Relaxed structures: P42/mbc PdSe(001) on F-43m GaP(100)

1 cell of PdSe(001) on 10 of GaP(100), with [010] along [02-1]; the film is strained by +4.3% and +4.3% in the plane and −5.2% along its normal. The learned potential PET-MAD placed the film on the substrate, for up to three pairs of terminations. DFT then relaxed up to 6 Å on each side of the interface, with the rest of the substrate held and the rest of the film rigid, and the same atoms of each slab alone.

The interface (70 Ga, 70 P, 84 Pd and 84 Se atoms), relaxed in r2SCAN+rVV10:
308
Lattice="-3.8427 11.5282 0 -11.5282 -3.8427 0 0 0 53.76" pbc="T T F"
Ga -9.606 -1.92 6.787
Ga -5.764 1.923 6.787
Ga -9.606 5.766 6.787
Ga -1.921 5.766 6.787
Ga -5.764 9.609 6.787
P -5.759 -0.251 6.918
P -9.603 0.254 6.917
P -1.918 0.254 6.917
P -9.601 3.591 6.918
P -1.916 3.591 6.918
P -13.446 4.096 6.917
P -5.761 4.096 6.917
P -13.444 7.434 6.918
P -5.759 7.434 6.918
P -9.603 7.939 6.917
Ga -11.525 -0.002 8.365
Ga -7.681 -0.001 8.364
Ga -3.84 -0.002 8.365
Ga -11.523 3.842 8.364
Ga -7.683 3.841 8.365
Ga -3.838 3.842 8.364
Ga -15.366 7.685 8.364
Ga -11.525 7.684 8.365
Ga -7.681 7.685 8.364
Ga -3.84 7.684 8.365
P -11.521 -1.923 9.75
P -7.687 -1.923 9.748
P -11.53 1.92 9.748
P -7.679 1.92 9.75
P -3.845 1.92 9.748
P -11.521 5.762 9.75
P -7.687 5.763 9.748
P -3.836 5.762 9.75
P -7.679 9.605 9.75
P -3.845 9.605 9.748
Ga -9.602 -1.922 11.104
Ga -5.763 -1.921 11.097
Ga -13.445 1.921 11.104
Ga -9.605 1.922 11.097
Ga -5.759 1.921 11.104
Ga -1.92 1.922 11.097
Ga -13.448 5.765 11.097
Ga -9.602 5.763 11.104
Ga -5.763 5.765 11.097
Ga -5.759 9.606 11.104
P -9.607 0 12.457
P -5.764 0 12.457
P -1.921 0 12.457
P -13.449 3.843 12.457
P -9.607 3.843 12.457
P -5.764 3.843 12.457
P -1.921 3.843 12.457
P -13.449 7.685 12.457
P -9.607 7.685 12.457
P -5.764 7.685 12.457
Ga -11.528 0 13.816
Ga -7.685 0 13.816
Ga -3.843 0 13.816
Ga 0 0 13.816
Ga -11.528 3.843 13.816
Ga -7.685 3.843 13.816
Ga -3.843 3.843 13.816
Ga -11.528 7.685 13.816
Ga -7.685 7.685 13.816
Ga -3.843 7.685 13.816
P -11.528 -1.921 15.175
P -7.685 -1.921 15.175
P -11.528 1.921 15.175
P -7.685 1.921 15.175
P -3.843 1.921 15.175
P -11.528 5.764 15.175
P -7.685 5.764 15.175
P -3.843 5.764 15.175
P -7.685 9.607 15.175
P -3.843 9.607 15.175
Ga -9.607 -1.921 16.533
Ga -5.764 -1.921 16.533
Ga -9.607 1.921 16.533
Ga -5.764 1.921 16.533
Ga -1.921 1.921 16.533
Ga -13.449 5.764 16.533
Ga -9.607 5.764 16.533
Ga -5.764 5.764 16.533
Ga -1.921 5.764 16.533
Ga -5.764 9.607 16.533
P -9.607 0 17.892
P -5.764 0 17.892
P -1.921 0 17.892
P -13.449 3.843 17.892
P -9.607 3.843 17.892
P -5.764 3.843 17.892
P -1.921 3.843 17.892
P -13.449 7.685 17.892
P -9.607 7.685 17.892
P -5.764 7.685 17.892
Ga -11.526 0.008 19.226
Ga -3.838 -0.029 19.242
Ga -3.842 3.847 19.237
Ga -3.833 7.665 19.238
Ga -7.685 -0.005 19.252
Ga -11.532 3.868 19.267
Ga -7.691 3.858 19.253
Ga -15.36 7.668 19.261
Ga -11.53 7.673 19.27
Ga -7.699 7.676 19.259
P -3.801 1.909 20.544
P -11.509 -1.904 20.573
P -7.661 -1.929 20.623
P -11.541 1.923 20.587
P -7.65 1.926 20.579
P -7.728 5.766 20.628
P -3.867 5.766 20.599
P -7.717 9.595 20.616
P -3.803 9.564 20.616
P -11.532 5.772 20.689
Ga -9.604 -1.909 21.931
Ga -9.595 1.958 21.894
Ga -5.69 1.987 21.908
Ga -1.896 1.978 21.919
Ga -1.941 5.604 21.93
Ga -5.751 9.458 21.903
Ga -5.803 5.725 21.977
Ga -5.772 -1.915 22.05
Ga -13.459 5.703 22.061
Ga -9.608 5.864 22.076
P -1.869 -0.06 23.089
P -9.447 0.038 23.269
P -5.851 0.121 23.347
P -9.686 3.836 23.32
P -5.494 3.823 23.298
P -5.92 7.634 23.347
P -2.139 3.793 23.388
P -13.691 7.747 23.399
P -13.279 3.631 23.492
P -9.473 7.768 23.496
Ga -11.552 0.144 24.246
Ga -7.553 3.54 24.244
Ga -3.781 -0.155 24.415
Ga -3.945 7.184 24.451
Ga -11.561 7.895 24.451
Pd -0.271 -0.065 24.736
Pd -7.694 0.612 24.719
Pd -13.366 5.651 24.801
Pd -11.365 3.287 24.852
Se -6.192 2.038 26.231
Se -7.765 6.964 26.23
Se -6.082 10.572 26.214
Se -12.81 1.873 26.317
Se -4.909 5.494 26.298
Se -9.288 0.156 26.549
Pd -7.226 4.503 26.516
Pd -5.484 7.95 26.471
Se -10.728 -2.735 26.605
Se -5.95 -1.523 26.585
Se -2.558 2.527 26.56
Se -11.847 6.802 26.591
Pd -8.332 -2.2 26.677
Pd -11.746 -0.435 26.656
Se -9.613 3.728 26.675
Se -3.134 8.706 26.773
Pd -3.637 4.218 28.02
Pd -8.725 8.291 28.03
Pd -6.053 0.439 28.124
Pd -2.488 0.623 28.126
Pd -9.241 1.867 28.224
Pd -13.405 3.306 28.211
Pd -10.518 5.448 28.185
Pd -14.724 6.953 28.225
Se -5.844 -1.516 29.634
Se -2.579 2.587 29.614
Se -9.368 3.847 29.714
Se -2.942 8.816 29.744
Pd -8.248 -2.241 29.827
Pd -11.7 -0.511 29.811
Pd -6.968 4.582 29.81
Se -4.678 5.589 29.777
Se -7.59 6.995 29.773
Pd -5.318 8.017 29.841
Se -10.697 -2.802 29.861
Se -9.248 0.054 29.856
Se -6.174 2.185 29.936
Se -12.475 1.867 29.979
Se -11.307 6.919 30
Se -6.111 10.416 29.951
Pd -4.218 -1.182 31.5
Pd -0.574 -0.094 31.5
Pd -7.849 1.186 31.499
Pd -4.208 2.279 31.5
Pd -10.864 3.005 31.499
Pd -2.908 5.538 31.5
Pd -12.933 5.773 31.5
Pd -9.363 7.084 31.501
Se -12.473 1.873 33.019
Se -6.174 2.224 33.018
Se -11.326 6.908 33.019
Se -6.096 10.402 33.019
Se -10.697 -2.819 33.163
Pd -8.264 -2.228 33.161
Pd -11.69 -0.522 33.16
Se -9.258 0.071 33.162
Pd -6.987 4.599 33.166
Se -4.69 5.592 33.167
Se -7.58 7.033 33.169
Pd -5.282 8.025 33.169
Se -5.887 -1.413 33.31
Se -2.537 2.508 33.31
Se -9.38 3.816 33.31
Se -14.416 4.965 33.311
Pd -2.48 0.543 34.829
Pd -5.945 0.554 34.828
Pd -9.202 1.853 34.828
Pd -13.281 3.356 34.829
Pd -3.573 4.183 34.829
Pd -10.516 5.423 34.829
Pd -14.593 6.928 34.83
Pd -8.696 8.438 34.83
Se -5.887 -1.411 36.347
Se -2.536 2.507 36.349
Se -9.379 3.817 36.349
Se -14.416 4.963 36.348
Se -10.695 -2.819 36.5
Pd -8.262 -2.224 36.5
Pd -11.688 -0.522 36.498
Se -9.258 0.072 36.497
Pd -6.985 4.6 36.495
Se -4.689 5.592 36.49
Se -7.58 7.033 36.494
Pd -5.281 8.026 36.492
Se -12.473 1.871 36.64
Se -6.173 2.225 36.64
Se -11.324 6.91 36.64
Se -6.095 10.401 36.64
Pd -4.218 -1.182 38.159
Pd -0.574 -0.094 38.159
Pd -7.849 1.186 38.158
Pd -4.208 2.279 38.159
Pd -10.864 3.005 38.158
Pd -2.908 5.538 38.159
Pd -12.933 5.773 38.158
Pd -9.363 7.084 38.16
Se -12.473 1.873 39.678
Se -6.174 2.224 39.677
Se -11.326 6.908 39.678
Se -6.096 10.402 39.678
Se -10.697 -2.819 39.822
Pd -8.264 -2.228 39.82
Pd -11.69 -0.522 39.819
Se -9.258 0.071 39.821
Pd -6.987 4.599 39.825
Se -4.69 5.592 39.826
Se -7.58 7.033 39.828
Pd -5.282 8.025 39.828
Se -5.887 -1.413 39.969
Se -2.537 2.508 39.969
Se -9.38 3.816 39.969
Se -14.416 4.965 39.97
Pd -2.48 0.543 41.488
Pd -5.945 0.554 41.487
Pd -9.202 1.853 41.487
Pd -13.281 3.356 41.488
Pd -3.573 4.183 41.488
Pd -10.516 5.423 41.488
Pd -14.593 6.928 41.489
Pd -8.696 8.438 41.489
Se -10.606 -2.566 42.826
Pd -8.209 -2.137 43.029
Se -5.828 -1.419 42.98
Se -2.464 2.525 43.028
Se -9.402 3.83 42.966
Se -14.437 4.946 43.011
Pd -11.673 -0.351 43.114
Pd -7.064 4.636 43.108
Se -9.183 0.167 43.204
Se -6.242 2.254 43.244
Se -4.721 5.563 43.158
Se -7.624 7.069 43.205
Pd -5.291 8.022 43.162
Se -11.357 6.958 43.251
Se -6.04 10.376 43.318
Se -12.529 1.974 43.392
Pd -0.192 -0.01 44.461
Pd -4.377 3.112 44.653
Pd -10.95 3.318 44.798
Pd -13.139 6.099 44.779
Pd -7.78 1.254 44.899
Pd -9.483 7.278 44.901
Pd -8.065 10.048 44.858
Pd -3.035 5.867 44.98
Pd -2.135 1.561 45.505
Pd -5.131 0.849 45.863
Pd -8.377 -1.752 45.98
Pd -7.209 5.232 46.139
Se -10.836 -2.285 46.16
Pd -11.818 0.073 46.16
Pd -5.566 8.661 46.19
Se -9.749 4.901 46.254
Se -11.636 7.423 46.265
Se -6.069 -1.24 46.536
Se -12.544 2.447 46.461
Se -6.316 2.895 46.523
Se -2.767 3.698 46.453
Se -4.959 6.316 46.557
Se -3.153 9.243 46.591
Se -9.389 0.507 46.68
Se -7.766 7.589 46.668
Se -2.988 -0.434 46.759
Pd -8.728 2.864 46.863
Pd -4.443 11.183 47.064

The strained slab of P42/mbc PdSe(001) alone (84 Pd and 84 Se atoms), relaxed in r2SCAN+rVV10:
168
Lattice="-3.8427 11.5282 0 -11.5282 -3.8427 0 0 0 34.56" pbc="T T F"
Pd -8.562 2.375 6.758
Se -9.417 4.622 6.791
Se -2.887 7.911 6.793
Pd -3.691 10.17 6.776
Se -12.426 1.647 7.123
Se -6.182 2.249 7.145
Se -4.769 5.482 7.079
Se -11.34 7.083 7.08
Se -7.523 7.089 7.067
Se -6.067 10.332 7.141
Se -10.637 -2.847 7.349
Se -5.904 -1.391 7.395
Se -9.27 0.036 7.386
Se -2.487 2.453 7.386
Pd -7.016 4.57 7.403
Pd -5.281 8 7.424
Pd -8.235 -2.199 7.505
Pd -11.676 -0.6 7.543
Pd -12.765 5.401 7.932
Pd -10.977 3.265 8.055
Pd -3.606 4.182 8.83
Pd -8.63 8.41 8.833
Pd -13.556 2.97 8.907
Pd -10.22 5.779 8.878
Pd -2.403 0.499 8.952
Pd -5.984 0.569 8.959
Pd -14.56 7.104 9.146
Pd -9.032 1.615 9.166
Se -5.814 -1.451 10.424
Se -2.557 2.522 10.415
Se -9.338 3.813 10.411
Se -14.393 4.939 10.42
Pd -6.953 4.602 10.588
Se -4.638 5.582 10.582
Se -7.571 7.026 10.581
Pd -5.257 8.012 10.595
Pd -8.194 -2.237 10.666
Pd -11.705 -0.545 10.652
Se -10.632 -2.76 10.794
Se -9.273 -0.031 10.813
Se -12.461 1.824 10.816
Se -6.144 2.232 10.783
Se -11.264 6.925 10.814
Se -6.056 10.377 10.784
Pd -4.184 -1.191 12.317
Pd -0.54 -0.104 12.317
Pd -7.815 1.176 12.316
Pd -4.174 2.269 12.316
Pd -10.83 2.996 12.316
Pd -2.873 5.528 12.317
Pd -12.898 5.764 12.316
Pd -9.329 7.075 12.318
Se -12.438 1.863 13.836
Se -6.139 2.214 13.834
Se -11.292 6.898 13.835
Se -6.062 10.392 13.836
Se -10.663 -2.829 13.98
Pd -8.229 -2.237 13.978
Pd -11.656 -0.532 13.977
Se -9.223 0.061 13.979
Pd -6.953 4.589 13.982
Se -4.655 5.583 13.984
Se -7.545 7.023 13.985
Pd -5.248 8.015 13.985
Se -5.853 -1.423 14.127
Se -2.503 2.498 14.127
Se -9.346 3.807 14.126
Se -14.382 4.955 14.127
Pd -5.911 0.544 15.644
Pd -2.446 0.534 15.645
Pd -9.167 1.844 15.645
Pd -13.246 3.346 15.646
Pd -3.539 4.174 15.646
Pd -10.482 5.414 15.646
Pd -14.559 6.919 15.646
Pd -8.662 8.429 15.647
Se -5.853 -1.421 17.164
Se -2.502 2.497 17.165
Se -9.344 3.807 17.166
Se -14.382 4.953 17.165
Se -10.661 -2.828 17.316
Pd -8.228 -2.234 17.316
Pd -11.654 -0.531 17.315
Se -9.224 0.062 17.314
Pd -6.951 4.591 17.312
Se -4.654 5.583 17.307
Se -7.545 7.023 17.311
Pd -5.247 8.016 17.309
Se -12.439 1.862 17.457
Se -6.139 2.216 17.457
Se -11.29 6.9 17.457
Se -6.061 10.392 17.457
Pd -4.184 -1.191 18.976
Pd -0.54 -0.104 18.976
Pd -7.815 1.176 18.975
Pd -4.174 2.269 18.975
Pd -10.83 2.996 18.975
Pd -2.873 5.528 18.976
Pd -12.898 5.764 18.975
Pd -9.329 7.075 18.977
Se -12.438 1.863 20.495
Se -6.139 2.214 20.493
Se -11.292 6.898 20.494
Se -6.062 10.392 20.495
Se -10.663 -2.829 20.639
Pd -8.229 -2.237 20.637
Pd -11.656 -0.532 20.636
Se -9.223 0.061 20.638
Pd -6.953 4.589 20.641
Se -4.655 5.583 20.643
Se -7.545 7.023 20.644
Pd -5.248 8.015 20.644
Se -5.853 -1.423 20.786
Se -2.503 2.498 20.786
Se -9.346 3.807 20.785
Se -14.382 4.955 20.786
Pd -5.911 0.544 22.303
Pd -2.446 0.534 22.304
Pd -9.167 1.844 22.304
Pd -13.246 3.346 22.305
Pd -3.539 4.174 22.305
Pd -10.482 5.414 22.305
Pd -14.559 6.919 22.305
Pd -8.662 8.429 22.306
Se -10.572 -2.576 23.643
Pd -8.174 -2.147 23.846
Se -5.794 -1.429 23.797
Se -2.429 2.515 23.844
Se -9.368 3.82 23.782
Se -14.403 4.936 23.827
Pd -11.639 -0.361 23.93
Pd -7.029 4.626 23.924
Se -9.149 0.158 24.02
Se -4.686 5.554 23.974
Se -7.59 7.059 24.021
Pd -5.257 8.012 23.978
Se -6.208 2.245 24.061
Se -11.323 6.949 24.067
Se -6.006 10.366 24.135
Se -12.495 1.964 24.208
Pd -0.158 -0.02 25.278
Pd -4.343 3.102 25.469
Pd -10.916 3.308 25.615
Pd -13.104 6.09 25.595
Pd -7.745 1.244 25.715
Pd -9.449 7.268 25.718
Pd -8.031 10.038 25.674
Pd -3.001 5.858 25.797
Pd -2.101 1.551 26.321
Pd -5.097 0.84 26.68
Pd -8.343 -1.761 26.797
Se -10.802 -2.294 26.976
Pd -11.784 0.064 26.977
Pd -7.175 5.223 26.956
Pd -5.532 8.651 27.007
Se -9.715 4.891 27.07
Se -11.602 7.413 27.082
Se -12.51 2.438 27.277
Se -6.282 2.886 27.34
Se -2.733 3.688 27.269
Se -6.034 -1.249 27.353
Se -4.925 6.306 27.373
Se -3.118 9.233 27.408
Se -9.355 0.497 27.497
Se -7.731 7.579 27.484
Se -2.953 -0.444 27.575
Pd -8.694 2.854 27.68
Pd -4.409 11.174 27.881

The interface (70 Ga, 70 P, 84 Pd and 84 Se atoms), relaxed in r2SCAN+rVV10:
308
Lattice="-3.8427 11.5282 0 -11.5282 -3.8427 0 0 0 56" pbc="T T F"
P -5.761 -0.011 7.269
P -9.604 3.831 7.269
P -1.919 3.831 7.269
P -13.447 7.674 7.269
P -5.761 7.674 7.269
Ga -11.995 -0.001 8.966
Ga -7.219 -0.002 8.962
Ga -4.31 -0.001 8.966
Ga -11.062 3.841 8.962
Ga -8.153 3.842 8.966
Ga -3.376 3.841 8.962
Ga -14.904 7.684 8.962
Ga -11.995 7.685 8.966
Ga -7.219 7.684 8.962
Ga -4.31 7.685 8.966
P -11.526 -1.923 10.244
P -7.686 -1.92 10.244
P -11.528 1.922 10.244
P -7.683 1.92 10.244
P -3.843 1.922 10.244
P -11.526 5.763 10.244
P -7.686 5.765 10.244
P -3.841 5.763 10.244
P -7.683 9.605 10.244
P -3.843 9.608 10.244
Ga -9.606 -1.896 11.624
Ga -13.448 1.947 11.624
Ga -9.606 1.894 11.622
Ga -5.763 1.947 11.624
Ga -1.92 1.894 11.622
Ga -13.448 5.737 11.622
Ga -5.763 5.737 11.622
Ga -9.606 5.79 11.624
Ga -9.606 9.58 11.622
Ga -5.763 9.632 11.624
P -9.608 -0.001 12.993
P -5.765 -0.001 12.966
P -1.922 -0.001 12.993
P -13.45 3.842 12.993
P -9.608 3.842 12.966
P -5.765 3.842 12.993
P -1.922 3.842 12.966
P -13.451 7.685 12.966
P -9.608 7.685 12.993
P -5.765 7.685 12.966
Ga -11.528 0 14.332
Ga -7.685 0 14.332
Ga -3.843 0 14.332
Ga 0 0 14.332
Ga -11.528 3.843 14.332
Ga -7.685 3.843 14.332
Ga -3.843 3.843 14.332
Ga -11.528 7.685 14.332
Ga -7.685 7.685 14.332
Ga -3.843 7.685 14.332
P -11.528 -1.921 15.691
P -7.685 -1.921 15.691
P -11.528 1.921 15.691
P -7.685 1.921 15.691
P -3.843 1.921 15.691
P -11.528 5.764 15.691
P -7.685 5.764 15.691
P -3.843 5.764 15.691
P -7.685 9.607 15.691
P -3.843 9.607 15.691
Ga -9.607 -1.921 17.05
Ga -5.764 -1.921 17.05
Ga -9.607 1.921 17.05
Ga -5.764 1.921 17.05
Ga -1.921 1.921 17.05
Ga -13.449 5.764 17.05
Ga -9.607 5.764 17.05
Ga -5.764 5.764 17.05
Ga -1.921 5.764 17.05
Ga -5.764 9.607 17.05
P -9.607 0 18.408
P -5.764 0 18.408
P -1.921 0 18.408
P -13.449 3.843 18.408
P -9.607 3.843 18.408
P -5.764 3.843 18.408
P -1.921 3.843 18.408
P -13.449 7.685 18.408
P -9.607 7.685 18.408
P -5.764 7.685 18.408
Ga -11.528 0 19.767
Ga -7.685 0 19.767
Ga -3.843 0 19.767
Ga 0 0 19.767
Ga -11.528 3.843 19.767
Ga -7.685 3.843 19.767
Ga -3.843 3.843 19.767
Ga -11.528 7.685 19.767
Ga -7.685 7.685 19.767
Ga -3.843 7.685 19.767
P -11.527 -1.922 21.085
P -7.66 -1.925 21.127
P -11.538 1.918 21.1
P -7.702 1.928 21.099
P -3.839 1.908 21.117
P -11.516 5.761 21.136
P -7.708 5.793 21.144
P -3.861 5.778 21.119
P -7.678 9.585 21.14
P -3.889 9.575 21.17
Ga -9.614 -1.915 22.429
Ga -1.892 1.816 22.449
Ga -5.788 1.885 22.441
Ga -9.621 1.96 22.444
Ga -1.928 5.71 22.449
Ga -13.446 5.651 22.48
Ga -9.617 5.85 22.547
Ga -5.78 5.892 22.496
Ga -9.581 9.554 22.519
Ga -5.822 9.565 22.605
P -5.738 3.89 23.666
P -13.535 7.646 23.68
P -5.79 -0.036 23.804
P -9.585 0.06 23.796
P -1.923 3.749 23.765
P -9.633 3.879 23.843
P -1.985 0.001 23.92
P -13.416 3.687 23.87
P -9.677 7.712 24.048
P -5.837 7.681 24.082
Ga -11.535 -0.301 25.032
Ga -7.63 3.816 25.002
Ga -3.872 3.771 25.064
Ga -7.696 -0.329 25.168
Ga -11.78 7.919 25.213
Ga -3.843 11.319 25.178
Ga -3.95 0.26 25.264
Ga -11.481 3.911 25.32
Ga -3.778 7.738 25.336
Ga -7.807 7.859 25.557
P -6.692 2.095 26.334
P -12.404 5.81 26.34
P -10.911 -2.069 26.36
P -3.467 5.605 26.413
P -7.533 9.942 26.722
Pd -8.637 -1.955 26.839
Pd -4.44 2.131 26.791
Pd -14.682 5.78 26.809
Pd -7.447 4.156 27.402
Pd -7.191 0.195 27.506
Se -10.028 3.299 27.503
Se -8.275 6.468 27.639
Se -4.806 4.79 28.04
Pd -5.686 10.469 27.984
Se -12.799 0.904 28.109
Se -2.527 1.362 28.066
Pd -10.693 5.672 28.054
Se -5.183 -1.064 28.349
Se -9.632 -0.108 28.35
Se -5.013 8.149 28.254
Pd -11.819 -1.4 28.421
Se -12.847 4.352 28.354
Se -15.025 7.676 28.537
Se -11.41 7.985 28.526
Se -6.72 2.201 28.906
Pd -11.108 2.058 29.503
Pd -6.83 7.183 29.657
Pd -4.337 1.508 29.81
Pd -3.069 4.678 29.832
Pd -3.153 8.306 29.935
Pd -9.73 8.828 30.011
Pd -8.054 0.347 30.128
Pd -13.228 7.533 30.084
Se -12.55 0.891 31.269
Se -9.533 2.928 31.389
Se -8.082 5.898 31.418
Se -5.153 7.985 31.37
Pd -11.825 -1.505 31.522
Se -6.192 1.246 31.523
Se -2.585 1.306 31.503
Se -11.223 7.584 31.54
Pd -7.077 3.624 31.614
Pd -10.486 5.212 31.573
Pd -5.848 10.393 31.596
Se -12.899 4.439 31.726
Se -4.685 4.393 31.706
Se -15.099 7.552 31.666
Se -8.179 9.6 31.746
Se -9.439 -0.797 31.763
Pd -8.253 -2.395 33.234
Pd -5.485 -0.327 33.234
Pd -9.564 1.174 33.236
Pd -12.826 2.477 33.235
Pd -3.666 2.688 33.234
Pd -13.914 6.121 33.235
Pd -4.759 6.329 33.235
Pd -8.018 7.63 33.235
Se -9.388 -0.789 34.754
Se -12.882 4.441 34.754
Se -4.704 4.364 34.753
Se -8.195 9.593 34.754
Pd -11.781 -1.569 34.896
Se -2.55 1.28 34.897
Se -9.513 2.958 34.904
Pd -7.078 3.55 34.901
Pd -10.505 5.255 34.903
Se -8.072 5.848 34.902
Se -15.032 7.526 34.898
Pd -5.8 10.375 34.895
Se -12.595 0.807 35.045
Se -6.296 1.157 35.045
Se -11.288 7.649 35.046
Se -4.988 8 35.045
Pd -7.903 0.021 36.564
Pd -4.333 1.336 36.563
Pd -10.918 1.841 36.565
Pd -3.034 4.592 36.563
Pd -6.663 6.964 36.564
Pd -13.251 7.472 36.565
Pd -3.023 8.057 36.564
Pd -9.678 8.785 36.564
Se -12.597 0.808 38.082
Se -6.297 1.159 38.084
Se -11.285 7.65 38.083
Se -4.987 8.001 38.084
Pd -11.784 -1.567 38.235
Se -2.552 1.279 38.232
Se -9.513 2.958 38.229
Pd -7.08 3.552 38.23
Pd -10.506 5.256 38.227
Se -8.072 5.849 38.225
Se -15.032 7.527 38.235
Pd -5.801 10.377 38.233
Se -9.39 -0.787 38.375
Se -12.881 4.442 38.375
Se -4.705 4.364 38.375
Se -8.194 9.592 38.375
Pd -8.253 -2.395 39.894
Pd -5.485 -0.327 39.893
Pd -9.564 1.174 39.895
Pd -12.826 2.477 39.894
Pd -3.666 2.688 39.893
Pd -13.914 6.121 39.894
Pd -4.759 6.329 39.894
Pd -8.018 7.63 39.894
Se -9.388 -0.789 41.413
Se -12.882 4.441 41.413
Se -4.704 4.364 41.412
Se -8.195 9.593 41.413
Pd -11.781 -1.569 41.555
Se -2.55 1.28 41.556
Se -9.513 2.958 41.562
Pd -7.078 3.55 41.56
Pd -10.505 5.255 41.562
Se -8.072 5.848 41.561
Se -15.032 7.526 41.557
Pd -5.8 10.375 41.554
Se -12.595 0.807 41.705
Se -6.296 1.157 41.704
Se -11.288 7.649 41.705
Se -4.988 8 41.705
Pd -7.903 0.021 43.223
Pd -4.333 1.336 43.222
Pd -10.918 1.841 43.224
Pd -3.034 4.592 43.222
Pd -6.663 6.964 43.223
Pd -13.251 7.472 43.224
Pd -3.023 8.057 43.223
Pd -9.678 8.785 43.223
Se -15.284 7.616 44.561
Se -12.589 0.866 44.715
Se -6.309 1.135 44.701
Se -11.268 7.628 44.746
Pd -11.871 -1.514 44.764
Pd -7.115 3.474 44.843
Se -5.005 8.074 44.763
Pd -5.971 10.393 44.849
Se -2.647 1.354 44.939
Se -9.549 2.913 44.94
Pd -10.502 5.246 44.897
Se -8.043 5.817 44.893
Se -9.438 -0.82 44.986
Se -4.734 4.295 44.979
Se -12.856 4.497 45.053
Se -8.296 9.537 45.127
Pd -13.998 6.503 46.196
Pd -5.592 6.16 46.388
Pd -8.579 -2.601 46.514
Pd -5.797 -0.413 46.533
Pd -9.758 1.054 46.636
Pd -12.528 2.472 46.593
Pd -3.734 2.758 46.634
Pd -8.347 7.502 46.715
Pd -4.041 8.402 47.24
Pd -3.329 5.406 47.598
Pd -0.728 2.16 47.715
Pd -7.712 3.328 47.874
Pd -11.141 4.971 47.925
Pd -6.396 10.247 47.895
Se -4.038 11.23 47.895
Se -9.903 -1.099 48
Se -7.381 0.788 47.989
Se -6.178 7.77 48.188
Se -8.77 9.521 48.196
Se -12.768 0.626 48.271
Se -5.375 4.221 48.258
Se -8.796 5.578 48.292
Se -11.723 7.385 48.326
Se -2.987 1.148 48.415
Se -10.069 2.772 48.403
Se -13.574 3.707 48.494
Pd -5.344 1.809 48.598
Pd -13.663 6.094 48.799
